Relaxed structures from a DFT study of SiMe3(OEt) adsorbed on amorphous Si2N2O with 1.7 NH2, 3.4 OH and 3.4 NH per nm²

They can include metastable forms and reference structures, such as a clean host or a free molecule. Learned potentials proposed many of the starting structures, and made any amorphous part.

A slab (C5H38N38O19Si36), relaxed in r2SCAN+rVV10 with the first 43 atoms held:
136
Lattice="10.922 0 0 0.0679 10.7905 0 0 0 36" pbc="T T F"
H 0.708 9.594 5
H 10.115 7.177 5.79
N 0.896 10.101 5.853
H 7.609 5.787 5.981
H 4.85 7.588 6.139
H 3.106 3.447 6.18
H 0.412 4.178 6.151
H 6.426 8.573 6.28
H 3.903 5.499 6.486
H 7.761 3.693 6.649
O 9.733 1.228 6.785
H 4.053 0.94 6.923
N 7.094 8.241 6.956
Si 10.594 10.637 6.956
N 2.712 3.195 7.079
Si 4.576 6.609 7.206
Si 7.427 6.565 7.23
Si 10.137 7.73 7.165
N 9.49 9.339 7.226
N 7.232 0.273 7.261
Si 1.631 9.395 7.302
H 3.095 9.39 7.338
N 7.762 3.068 7.436
Si 1.142 3.917 7.402
H 6.286 0.528 7.525
Si 8.35 1.5 7.583
N 0.922 7.84 7.628
Si 3.59 1.934 7.909
Si 7.85 9.495 7.861
N 6.018 6.035 8.082
N 8.939 6.819 8.06
N 0.775 10.541 8.269
N 3.588 7.161 8.469
O 0.424 2.97 8.571
N 1.164 5.246 8.554
Si 1.85 6.815 8.665
O 4.874 2.335 8.835
O 2.588 1.441 9.069
Si 8.107 3.356 9.133
N 8.503 1.684 9.304
N 9.365 4.446 9.44
Si 9.002 6.091 9.548
Si 0.161 4.258 9.594
Si 1.459 0.439 9.608
N 7.652 9.658 9.611
Si 6.164 5.466 9.73
N 6.686 3.828 9.954
Si 3.832 7.173 10.187
Si 7.765 0.536 10.254
Si 5.567 2.566 10.29
O 10.336 6.607 10.292
N 2.101 7.254 10.347
O 2.451 10.033 10.268
N 7.524 6.309 10.39
O 4.796 5.889 10.498
N 0.436 1.041 10.887
N 6.263 1.106 10.966
O 4.386 8.371 11.14
Si 1.805 8.779 11.064
N 0.135 9.108 11.07
O 4.595 3.356 11.301
N 0.419 4.022 11.322
Si 7.957 9.209 11.32
N 8.797 10.728 11.535
Si 10.425 7.64 11.553
Si 10.465 10.614 11.676
Si 0.834 2.423 11.867
Si 8.008 6.415 12.033
N 8.826 7.918 11.974
N 2.45 2.234 12.342
Si 5.918 0.175 12.446
N 6.624 9.33 12.41
Si 3.689 3.37 12.611
Si 10.738 5.073 12.719
N 0.362 6.742 12.707
N 2.306 8.677 12.717
Si 3.98 8.976 12.654
N 8.977 5.157 12.768
N 4.303 10.683 12.76
O 3.197 4.821 13.116
O 10.891 2.15 13.254
N 6.867 6.464 13.282
O 10.721 10.469 13.305
Si 3.242 1.13 13.428
O 6.604 0.986 13.7
Si 6.44 8.098 13.706
O 6.767 3.711 13.793
Si 1.375 7.67 13.777
N 4.376 2.416 13.894
N 4.766 8.207 13.948
Si 7.668 5.058 13.979
N 0.622 4.564 14.147
Si 0.324 0.884 14.22
Si 6.04 2.365 14.365
H 4.241 7.45 14.382
N 2.002 0.684 14.526
Si 2.254 5.009 14.466
H 10.804 9.104 14.502
H 0.33 3.696 14.566
N 2.354 6.679 14.785
O 0.512 8.488 14.902
O 7.351 8.426 15.018
H 2.273 10.759 15.216
H 3.369 3.39 15.446
H 9.501 1.005 15.565
O 10.462 0.986 15.639
N 8.034 5.218 15.621
H 7.156 9.202 15.566
O 2.824 4.146 15.721
H 2.197 6.912 15.759
H 4.326 9.715 15.823
H 8.552 6.032 15.922
N 6.414 2.25 16.021
H 8.268 4.397 16.157
H 6.372 1.342 16.47
H 9.319 9.174 16.538
H 6.159 2.995 16.652
H 3.978 0.383 16.81
C 4.145 10.085 16.838
H 5.925 7.284 17.093
H 3.195 9.667 17.184
O 6.897 10.222 17.222
H 8.501 0.552 17.57
C 9.117 9.258 17.605
C 8.154 10.386 17.901
H 8.718 8.302 17.951
Si 5.538 9.571 17.954
C 5.68 7.718 18.065
H 10.066 9.444 18.11
H 4.74 7.277 18.407
H 6.458 7.415 18.77
H 7.978 10.472 18.979
H 5.293 0.617 19.617
C 5.332 10.316 19.653
H 4.359 10.028 20.061
H 6.09 9.979 20.363

A slab (C5H38N38O19Si36), relaxed in r2SCAN+rVV10 with the first 43 atoms held:
136
Lattice="10.922 0 0 0.0679 10.7905 0 0 0 36" pbc="T T F"
H 0.708 9.594 5
H 10.115 7.177 5.79
N 0.896 10.101 5.853
H 7.609 5.787 5.981
H 4.85 7.588 6.139
H 3.106 3.447 6.18
H 0.412 4.178 6.151
H 6.426 8.573 6.28
H 3.903 5.499 6.486
H 7.761 3.693 6.649
O 9.733 1.228 6.785
H 4.053 0.94 6.923
N 7.094 8.241 6.956
Si 10.594 10.637 6.956
N 2.712 3.195 7.079
Si 4.576 6.609 7.206
Si 7.427 6.565 7.23
Si 10.137 7.73 7.165
N 9.49 9.339 7.226
N 7.232 0.273 7.261
Si 1.631 9.395 7.302
H 3.095 9.39 7.338
N 7.762 3.068 7.436
Si 1.142 3.917 7.402
H 6.286 0.528 7.525
Si 8.35 1.5 7.583
N 0.922 7.84 7.628
Si 3.59 1.934 7.909
Si 7.85 9.495 7.861
N 6.018 6.035 8.082
N 8.939 6.819 8.06
N 0.775 10.541 8.269
N 3.588 7.161 8.469
O 0.424 2.97 8.571
N 1.164 5.246 8.554
Si 1.85 6.815 8.665
O 4.874 2.335 8.835
O 2.588 1.441 9.069
Si 8.107 3.356 9.133
N 8.503 1.684 9.304
N 9.365 4.446 9.44
Si 9.002 6.091 9.548
Si 0.161 4.258 9.594
Si 1.457 0.44 9.608
N 7.653 9.656 9.611
Si 6.163 5.467 9.73
N 6.687 3.828 9.953
Si 3.831 7.175 10.187
Si 7.766 0.535 10.254
Si 5.568 2.564 10.289
O 10.335 6.61 10.293
N 2.1 7.255 10.347
O 2.448 10.033 10.269
N 7.524 6.308 10.391
O 4.796 5.892 10.499
N 0.434 1.042 10.887
N 6.263 1.104 10.966
O 4.384 8.375 11.137
Si 1.801 8.78 11.065
N 0.131 9.11 11.079
O 4.602 3.363 11.3
N 0.421 4.027 11.32
Si 7.955 9.206 11.322
N 8.794 10.726 11.537
Si 10.421 7.64 11.556
Si 10.462 10.617 11.684
Si 0.835 2.426 11.861
Si 8.007 6.409 12.035
N 8.823 7.914 11.979
N 2.454 2.24 12.329
Si 5.92 0.171 12.447
N 6.624 9.324 12.413
Si 3.691 3.376 12.607
Si 10.74 5.072 12.721
N 0.361 6.742 12.71
N 2.303 8.681 12.717
Si 3.977 8.979 12.651
N 8.978 5.152 12.771
N 4.304 10.684 12.758
O 3.2 4.826 13.114
O 10.89 2.161 13.246
N 6.867 6.456 13.286
O 10.713 10.481 13.316
Si 3.243 1.135 13.416
O 6.603 0.985 13.698
Si 6.432 8.091 13.709
O 6.783 3.703 13.848
Si 1.371 7.675 13.779
N 4.377 2.419 13.887
N 4.757 8.201 13.942
Si 7.677 5.06 13.993
N 0.626 4.566 14.149
Si 0.325 0.901 14.22
Si 6.033 2.353 14.377
H 4.223 7.443 14.365
N 2.004 0.698 14.512
Si 2.257 5.014 14.466
H 10.798 9.108 14.517
H 0.336 3.699 14.57
N 2.355 6.684 14.783
O 0.509 8.489 14.908
O 7.312 8.431 15.039
H 2.272 10.787 15.216
H 3.366 3.394 15.453
H 9.542 0.995 15.643
N 8.063 5.245 15.629
O 10.504 1.03 15.653
O 2.832 4.158 15.724
H 6.92 9.023 15.703
H 2.207 6.92 15.758
H 3.994 9.649 15.805
H 8.584 6.066 15.902
N 6.367 2.196 16.043
H 8.333 4.433 16.164
H 6.237 1.294 16.481
H 5.274 6.871 16.534
H 8.937 9.785 16.506
H 6.121 2.944 16.675
C 3.728 9.806 16.855
H 2.717 9.419 17.012
H 3.651 0.087 17.068
O 6.434 9.601 17.443
C 4.999 7.088 17.568
C 8.799 10.007 17.564
H 8.555 0.287 17.692
H 4.021 6.636 17.755
Si 4.974 8.92 17.904
H 7.81 8.14 17.967
C 7.642 9.214 18.117
H 9.726 9.75 18.08
H 5.719 6.571 18.208
H 7.527 9.394 19.192
C 4.687 9.236 19.72
H 3.685 8.905 20.003
H 4.762 10.3 19.956
H 5.395 8.698 20.354

A slab (C5H38N38O19Si36), relaxed in r2SCAN+rVV10 with the first 43 atoms held:
136
Lattice="10.922 0 0 0.0679 10.7905 0 0 0 36" pbc="T T F"
H 0.708 9.594 5
H 10.115 7.177 5.79
N 0.896 10.101 5.853
H 7.609 5.787 5.981
H 4.85 7.588 6.139
H 3.106 3.447 6.18
H 0.412 4.178 6.151
H 6.426 8.573 6.28
H 3.903 5.499 6.486
H 7.761 3.693 6.649
O 9.733 1.228 6.785
H 4.053 0.94 6.923
N 7.094 8.241 6.956
Si 10.594 10.637 6.956
N 2.712 3.195 7.079
Si 4.576 6.609 7.206
Si 7.427 6.565 7.23
Si 10.137 7.73 7.165
N 9.49 9.339 7.226
N 7.232 0.273 7.261
Si 1.631 9.395 7.302
H 3.095 9.39 7.338
N 7.762 3.068 7.436
Si 1.142 3.917 7.402
H 6.286 0.528 7.525
Si 8.35 1.5 7.583
N 0.922 7.84 7.628
Si 3.59 1.934 7.909
Si 7.85 9.495 7.861
N 6.018 6.035 8.082
N 8.939 6.819 8.06
N 0.775 10.541 8.269
N 3.588 7.161 8.469
O 0.424 2.97 8.571
N 1.164 5.246 8.554
Si 1.85 6.815 8.665
O 4.874 2.335 8.835
O 2.588 1.441 9.069
Si 8.107 3.356 9.133
N 8.503 1.684 9.304
N 9.365 4.446 9.44
Si 9.002 6.091 9.548
Si 0.161 4.258 9.594
Si 1.457 0.441 9.607
N 7.652 9.656 9.615
Si 6.161 5.466 9.729
N 6.686 3.828 9.954
Si 3.834 7.18 10.187
Si 7.765 0.535 10.254
Si 5.568 2.563 10.29
O 10.336 6.606 10.292
N 2.103 7.258 10.346
O 2.448 10.037 10.268
N 7.522 6.308 10.388
O 4.796 5.894 10.499
N 0.431 1.043 10.885
N 6.266 1.105 10.967
O 4.391 8.384 11.13
Si 1.802 8.783 11.065
N 0.13 9.109 11.069
O 4.602 3.357 11.304
N 0.424 4.018 11.322
Si 7.957 9.213 11.331
N 8.797 10.731 11.537
Si 10.422 7.641 11.552
Si 10.465 10.615 11.677
Si 0.835 2.416 11.869
Si 7.999 6.412 12.03
N 8.823 7.913 11.976
N 2.453 2.226 12.332
N 6.639 9.342 12.44
Si 5.93 0.19 12.463
Si 3.681 3.371 12.604
Si 3.982 8.985 12.648
Si 10.751 5.076 12.704
N 0.366 6.744 12.7
N 2.305 8.691 12.714
N 8.985 5.152 12.752
N 4.316 10.691 12.768
O 3.18 4.819 13.1
O 10.908 2.151 13.268
N 6.872 6.448 13.292
O 10.725 10.474 13.304
Si 3.245 1.131 13.428
O 6.613 1.044 13.689
Si 6.438 8.093 13.718
Si 1.375 7.679 13.778
N 4.363 2.43 13.896
N 4.763 8.195 13.928
O 6.744 3.77 13.972
Si 7.73 5.066 13.994
Si 0.332 0.876 14.233
N 0.608 4.581 14.154
H 4.222 7.442 14.349
Si 6.009 2.375 14.408
N 2.015 0.678 14.53
H 0.349 3.681 14.527
Si 2.25 5.029 14.459
H 10.778 9.1 14.495
N 2.357 6.689 14.769
O 0.483 8.478 14.889
O 7.297 8.491 15.054
H 2.282 10.752 15.221
H 3.347 3.388 15.422
H 7.798 7.757 15.431
H 9.539 0.888 15.649
N 8.365 5.322 15.552
H 9.358 5.509 15.614
O 10.498 0.968 15.661
O 2.819 4.153 15.708
H 2.3 6.948 15.759
N 6.286 2.173 16.08
H 5.052 6.127 16.122
H 4.264 9.182 16.197
H 8.069 4.727 16.312
H 6.134 1.254 16.469
H 5.961 2.88 16.723
H 0.421 5.833 16.717
C 5.219 6.19 17.2
C 4.449 9.18 17.274
H 6.277 6.409 17.366
H 5.495 9.466 17.414
H 5 5.205 17.622
O 2.539 7.17 17.683
C 0.417 6.056 17.786
H 3.812 9.927 17.753
H 10.841 7.015 17.931
Si 4.14 7.495 17.994
H 2.338 5.153 18.131
H 10.772 5.275 18.297
C 1.83 6.105 18.323
H 1.819 6.279 19.405
C 4.433 7.485 19.838
H 5.46 7.784 20.063
H 4.28 6.495 20.272
H 3.767 8.183 20.351

A slab (C5H38N38O19Si36), relaxed in r2SCAN+rVV10 with the first 43 atoms held:
136
Lattice="10.922 0 0 0.0679 10.7905 0 0 0 36" pbc="T T F"
H 0.708 9.594 5
H 10.115 7.177 5.79
N 0.896 10.101 5.853
H 7.609 5.787 5.981
H 4.85 7.588 6.139
H 3.106 3.447 6.18
H 0.412 4.178 6.151
H 6.426 8.573 6.28
H 3.903 5.499 6.486
H 7.761 3.693 6.649
O 9.733 1.228 6.785
H 4.053 0.94 6.923
N 7.094 8.241 6.956
Si 10.594 10.637 6.956
N 2.712 3.195 7.079
Si 4.576 6.609 7.206
Si 7.427 6.565 7.23
Si 10.137 7.73 7.165
N 9.49 9.339 7.226
N 7.232 0.273 7.261
Si 1.631 9.395 7.302
H 3.095 9.39 7.338
N 7.762 3.068 7.436
Si 1.142 3.917 7.402
H 6.286 0.528 7.525
Si 8.35 1.5 7.583
N 0.922 7.84 7.628
Si 3.59 1.934 7.909
Si 7.85 9.495 7.861
N 6.018 6.035 8.082
N 8.939 6.819 8.06
N 0.775 10.541 8.269
N 3.588 7.161 8.469
O 0.424 2.97 8.571
N 1.164 5.246 8.554
Si 1.85 6.815 8.665
O 4.874 2.335 8.835
O 2.588 1.441 9.069
Si 8.107 3.356 9.133
N 8.503 1.684 9.304
N 9.365 4.446 9.44
Si 9.002 6.091 9.548
Si 0.161 4.258 9.594
Si 1.459 0.439 9.607
N 7.65 9.658 9.61
Si 6.164 5.467 9.73
N 6.686 3.828 9.954
Si 3.833 7.173 10.187
Si 7.764 0.536 10.253
Si 5.567 2.566 10.289
O 10.337 6.606 10.291
N 2.102 7.253 10.347
O 2.452 10.034 10.269
N 7.524 6.309 10.393
O 4.796 5.888 10.498
N 0.435 1.042 10.884
N 6.263 1.107 10.967
O 4.386 8.371 11.14
Si 1.806 8.779 11.064
N 0.136 9.107 11.065
O 4.594 3.357 11.3
N 0.42 4.022 11.321
Si 7.956 9.209 11.319
N 8.796 10.728 11.533
Si 10.425 7.64 11.55
Si 10.464 10.612 11.67
Si 0.831 2.422 11.865
Si 8.01 6.415 12.037
N 8.828 7.918 11.972
N 2.448 2.236 12.339
Si 5.916 0.176 12.446
N 6.625 9.331 12.41
Si 3.687 3.371 12.61
Si 10.74 5.072 12.717
N 0.361 6.743 12.707
N 2.307 8.676 12.717
Si 3.982 8.974 12.656
N 8.98 5.154 12.764
N 4.302 10.682 12.759
O 3.198 4.823 13.114
O 10.888 2.148 13.252
N 6.883 6.468 13.302
O 10.721 10.463 13.298
Si 3.239 1.13 13.423
O 6.599 0.987 13.702
Si 6.444 8.103 13.713
O 6.762 3.716 13.81
Si 1.375 7.67 13.777
N 4.372 2.415 13.891
N 4.77 8.206 13.949
Si 7.682 5.052 13.986
N 0.623 4.563 14.145
Si 0.318 0.878 14.214
Si 6.033 2.365 14.37
H 4.243 7.455 14.392
N 1.997 0.681 14.52
Si 2.255 5.008 14.465
H 10.792 9.092 14.514
H 0.327 3.699 14.568
N 2.352 6.679 14.788
O 0.516 8.489 14.906
O 7.354 8.458 15.023
H 2.257 10.736 15.19
H 3.364 3.386 15.45
H 9.489 0.948 15.55
H 7.139 9.247 15.54
O 10.449 0.966 15.63
N 8.092 5.184 15.62
O 2.824 4.147 15.721
H 4.53 10.283 15.652
H 2.172 6.902 15.76
H 8.682 5.951 15.91
N 6.398 2.245 16.028
H 8.285 4.341 16.141
H 6.299 1.35 16.494
H 6.168 3.007 16.648
H 3.328 9.527 16.704
C 4.246 10.122 16.694
H 5.507 8.395 16.94
H 9.495 9.013 16.865
H 3.979 0.293 17.171
O 6.558 10.136 17.337
C 5.344 9.372 17.409
H 8.54 7.751 17.64
H 8.81 1.285 17.676
C 9.033 8.712 17.808
Si 7.809 9.96 18.441
H 9.835 8.557 18.534
H 5.074 9.206 18.455
C 8.49 0.861 18.628
H 7.773 1.552 19.078
H 9.369 0.82 19.275
H 6.728 8.371 20.038
C 7.125 9.387 20.082
H 6.336 10.045 20.453
H 7.927 9.389 20.824
